Relaxed structures: P21/c Ba3P14(010) on I4/mmm Ca4As2O(001)

2 cells of Ba3P14(010) on 6 of Ca4As2O(001), with [100] along [1-10]; the film is strained by −1.9% and −3.8% in the plane and +2.9% along its normal. The learned potential PET-MAD placed the film on the substrate, for up to three pairs of terminations. DFT then relaxed up to 6 Å on each side of the interface, with the rest of the substrate held and the rest of the film rigid, and the same atoms of each slab alone.

The interface (36 As, 18 Ba, 72 Ca, 18 O and 84 P atoms), relaxed in r2SCAN+rVV10:
228
Lattice="4.5304 4.5304 0 -13.591 13.591 0 0 0 56" pbc="T T F"
Ca 0.002 0.004 6.61
Ca -4.529 4.535 6.61
Ca 0.002 4.535 6.61
Ca -9.059 9.065 6.61
Ca -4.529 9.065 6.61
Ca -9.059 13.595 6.61
As 2.263 2.263 7.016
As -2.267 6.793 7.016
As 2.263 6.793 7.016
As -6.798 11.324 7.016
As -2.267 11.324 7.016
As -6.798 15.854 7.016
Ca -0.003 2.265 9.13
Ca -2.268 4.53 9.127
O -0.001 4.529 9.08
Ca 2.263 4.53 9.127
O 4.53 4.529 9.08
Ca -4.533 6.796 9.13
Ca -0.003 6.795 9.13
Ca -6.798 9.061 9.127
O -4.531 9.06 9.08
Ca -2.268 9.061 9.127
O -0.001 9.06 9.08
Ca -9.063 11.326 9.13
Ca -4.533 11.326 9.13
Ca -11.329 13.591 9.127
O -9.061 13.59 9.08
Ca -6.798 13.591 9.127
O -4.531 13.59 9.08
Ca -9.063 15.856 9.13
As -2.265 2.265 11.228
As 2.265 2.265 11.228
As -6.796 6.796 11.228
As -2.265 6.795 11.228
As -11.326 11.326 11.228
As -6.795 11.326 11.228
Ca 0 0 11.757
Ca -4.53 4.53 11.757
Ca 0 4.53 11.757
Ca -9.061 9.061 11.757
Ca -4.53 9.061 11.757
Ca -9.061 13.591 11.757
Ca -2.265 2.265 14.173
Ca 2.265 2.265 14.173
Ca -6.795 6.795 14.173
Ca -2.265 6.795 14.173
Ca -11.326 11.326 14.173
Ca -6.795 11.326 14.173
As 0 0 14.702
As -4.53 4.53 14.702
As 0 4.53 14.702
As -9.061 9.061 14.702
As -4.53 9.061 14.702
As -9.061 13.591 14.702
O -2.265 2.265 16.805
Ca 0 2.265 16.805
O 2.265 2.265 16.805
Ca -2.265 4.53 16.805
Ca 2.265 4.53 16.805
O -6.795 6.795 16.805
Ca -4.53 6.796 16.805
O -2.265 6.795 16.805
Ca 0 6.795 16.805
Ca -6.795 9.061 16.805
Ca -2.265 9.061 16.805
O -11.326 11.326 16.805
Ca -9.061 11.326 16.805
O -6.795 11.326 16.805
Ca -4.53 11.326 16.805
Ca -11.326 13.591 16.805
Ca -6.795 13.591 16.805
Ca -9.061 15.856 16.805
As 0 0 18.907
As -4.53 4.53 18.907
As 0 4.53 18.907
As -9.061 9.061 18.907
As -4.53 9.061 18.907
As -9.061 13.591 18.907
Ca -2.265 2.265 19.436
Ca 2.265 2.265 19.436
Ca -6.795 6.795 19.436
Ca -2.265 6.795 19.436
Ca -11.326 11.326 19.436
Ca -6.795 11.326 19.436
Ca 0 0 21.852
Ca -4.53 4.53 21.852
Ca 0 4.53 21.852
Ca -9.061 9.061 21.852
Ca -4.53 9.061 21.852
Ca -9.061 13.591 21.852
As -2.265 2.265 22.381
As 2.265 2.265 22.381
As -6.795 6.795 22.381
As -2.265 6.795 22.381
As -11.326 11.326 22.381
As -6.795 11.326 22.381
Ca -4.513 6.772 24.448
Ca -9.057 11.327 24.421
Ca -11.307 13.581 24.444
O -9.072 13.589 24.352
O 0.018 0.017 24.547
Ca 0.022 2.296 24.481
O -4.528 4.535 24.456
Ca -2.255 4.528 24.457
O 0.02 4.55 24.538
Ca 2.279 4.565 24.504
Ca -0.001 6.817 24.452
Ca -6.822 9.034 24.527
Ca -2.263 9.067 24.539
Ca -6.825 13.571 24.457
O -4.552 13.585 24.485
Ca -9.063 15.84 24.523
O -4.549 9.028 24.619
Ca -4.577 11.308 24.57
As -6.787 15.841 26.418
As -2.25 6.778 26.507
As -2.181 2.261 26.565
As -6.843 11.324 26.666
As -2.41 11.346 26.728
As -11.281 15.888 26.765
Ca 0.041 0.129 26.969
Ca -0.081 4.728 27.048
Ca -9.147 9.189 27.012
Ca -4.367 4.5 27.117
Ca -4.514 8.812 27.052
Ca -9.136 13.348 27.299
P -11.964 12.33 29.026
P -4.787 6.123 29.523
P 0.079 7.299 29.49
P -7.65 14.74 29.635
P -5.543 14.068 29.834
P -1.418 8.825 30.017
Ba -10.822 16.145 30.064
Ba -3.211 11.442 30.176
P -2.822 3.543 30.697
P -10.771 12.941 30.674
P -3.099 5.756 30.801
P -9.42 11.201 31.043
P -8.295 15.058 31.711
P -1.46 8.916 32.197
Ba -0.1 5.833 32.414
P 0.414 1.624 32.544
P -3.875 4.536 32.516
P -11.096 11.556 32.507
Ba -6.709 12.481 32.539
P -6.292 8.492 32.582
P 1.781 3.155 33.207
P -4.87 9.942 33.27
P -8.262 8.944 33.526
P -1.515 2.066 33.558
P -0.131 0.465 34.413
Ba -3.378 7.226 34.425
P -6.938 7.299 34.396
Ba -10.19 14.079 34.432
P -1.191 3.814 34.781
P -7.996 10.637 34.816
P 0.933 3.529 35.234
P -5.863 10.324 35.234
P -0.275 7.162 35.439
P -7.071 13.957 35.439
P 0.857 1.499 36.042
P -5.938 8.295 36.042
P -0.202 9.193 36.242
P -6.997 15.988 36.242
P -2.332 9.532 36.659
P -9.128 16.328 36.659
Ba 2.288 6.096 37.054
P -1.3 6.172 37.067
Ba -4.508 12.891 37.054
P -8.095 12.968 37.067
P -2.621 7.813 37.915
P -9.417 14.609 37.915
P -3.797 4.248 38.201
P -10.592 11.043 38.201
P -0.69 7.331 38.911
P -7.485 14.126 38.911
Ba -5.589 6.781 39.072
Ba -12.385 13.576 39.072
P 0.852 3.959 39.255
P -5.943 10.754 39.255
P -0.581 2.518 39.959
P -7.376 9.313 39.959
P 2.782 3.461 40.24
P -4.013 10.257 40.24
P 1.461 5.104 41.103
Ba -2.129 5.189 41.105
P -5.334 11.9 41.103
Ba -8.924 11.985 41.105
P -4.316 8.541 41.498
P -11.111 15.336 41.498
P 0.351 2.089 41.918
P -6.444 8.884 41.918
P -5.232 5.255 42.115
P -12.027 12.051 42.115
P 0.431 4.117 42.728
P -6.364 10.912 42.728
P -0.78 7.757 42.923
P -7.575 14.553 42.923
P 1.35 7.41 43.345
P -5.446 14.205 43.345
Ba 3.536 4.082 43.728
Ba -3.259 10.877 43.728
P -4.203 6.242 43.754
P -10.998 13.038 43.754
P -2.858 4.596 44.598
P -9.653 11.391 44.598
P -1.726 8.149 44.895
P -8.522 14.944 44.895
P -4.819 5.056 45.568
P -11.614 11.851 45.568
Ba 0.132 5.561 45.668
Ba -6.663 12.357 45.668
P 0.312 1.731 46.042
P -6.484 8.527 46.042
P 1.852 3.131 46.621
P -4.943 9.927 46.621
P -1.545 2.316 47.191
P -8.341 9.112 47.191
Ba -3.666 7.232 47.625
Ba -10.461 14.028 47.625
P -0.234 0.72 48.069
P -7.03 7.516 48.069
P -1.065 4.107 48.263
P -7.86 10.902 48.263
P 1.065 3.7 48.629
P -5.73 10.496 48.629
P 0.944 1.708 49.546
P -5.851 8.504 49.546

The strained slab of P21/c Ba3P14(010) alone (18 Ba and 84 P atoms), relaxed in r2SCAN+rVV10:
102
Lattice="4.5304 4.5304 0 -13.591 13.591 0 0 0 34.56" pbc="T T F"
P -0.801 9.522 6.832
P -7.596 16.317 6.832
P -0.939 7.529 7.722
P -7.734 14.324 7.722
P 1.191 7.127 8.089
P -5.605 13.922 8.089
P -4.159 5.979 8.321
P -10.955 12.774 8.321
Ba 3.813 3.987 8.723
Ba -2.982 10.782 8.723
P -2.877 4.373 9.208
P -9.673 11.168 9.208
P -1.748 8.096 9.741
P -8.543 14.892 9.741
P -4.743 4.96 10.355
P -11.539 11.756 10.355
Ba -0.03 5.672 10.661
Ba -6.825 12.468 10.661
P 0.393 1.683 10.782
P -6.403 8.479 10.782
P 1.844 3.106 11.464
P -4.952 9.902 11.464
P -1.553 2.139 11.757
P -8.348 8.935 11.757
P -0.21 0.489 12.61
Ba -3.42 7.166 12.577
P -7.006 7.285 12.61
Ba -10.215 13.962 12.577
P -1.24 3.824 13.047
P -8.036 10.619 13.047
P 0.901 3.504 13.432
P -5.894 10.299 13.432
P -0.307 7.137 13.637
P -7.102 13.932 13.637
P 0.826 1.474 14.24
P -5.97 8.27 14.24
P -0.233 9.168 14.44
P -7.029 15.963 14.44
P -2.363 9.507 14.857
P -9.159 16.303 14.857
P -1.331 6.148 15.265
Ba 2.256 6.071 15.252
P -8.127 12.943 15.265
Ba -4.539 12.866 15.252
P -2.653 7.788 16.113
P -9.448 14.584 16.113
P -3.828 4.223 16.399
P -10.623 11.018 16.399
P -0.721 7.306 17.109
P -7.516 14.102 17.109
Ba -5.62 6.756 17.27
Ba -12.416 13.551 17.27
P 0.821 3.934 17.453
P -5.975 10.729 17.453
P -0.612 2.493 18.157
P -7.407 9.288 18.157
P 2.751 3.437 18.438
P -4.045 10.232 18.438
P 1.43 5.079 19.301
Ba -2.16 5.164 19.303
P -5.366 11.875 19.301
Ba -8.956 11.96 19.303
P -4.347 8.516 19.695
P -11.142 15.312 19.695
P 0.32 2.064 20.116
P -6.476 8.859 20.116
P -0.733 9.761 20.313
P -7.528 16.556 20.313
P 0.4 4.092 20.926
P -6.395 10.888 20.926
P -0.811 7.732 21.121
P -7.606 14.528 21.121
P 1.318 7.385 21.543
P -5.477 14.18 21.543
Ba 3.505 4.057 21.926
Ba -3.29 10.853 21.926
P -4.234 6.217 21.952
P -11.03 13.013 21.952
P -2.889 4.571 22.796
P -9.684 11.366 22.796
P -1.757 8.124 23.093
P -8.553 14.92 23.093
P -4.85 5.031 23.765
P -11.645 11.827 23.765
Ba 0.101 5.537 23.866
Ba -6.694 12.332 23.866
P 0.281 1.706 24.24
P -6.515 8.502 24.24
P 1.821 3.106 24.819
P -4.975 9.902 24.819
P -1.576 2.292 25.389
P -8.372 9.087 25.389
Ba -3.697 7.208 25.823
Ba -10.493 14.003 25.823
P -0.266 0.696 26.267
P -7.061 7.491 26.267
P -1.096 4.082 26.461
P -7.891 10.878 26.461
P 1.034 3.675 26.827
P -5.761 10.471 26.827
P 0.913 1.684 27.744
P -5.882 8.479 27.744
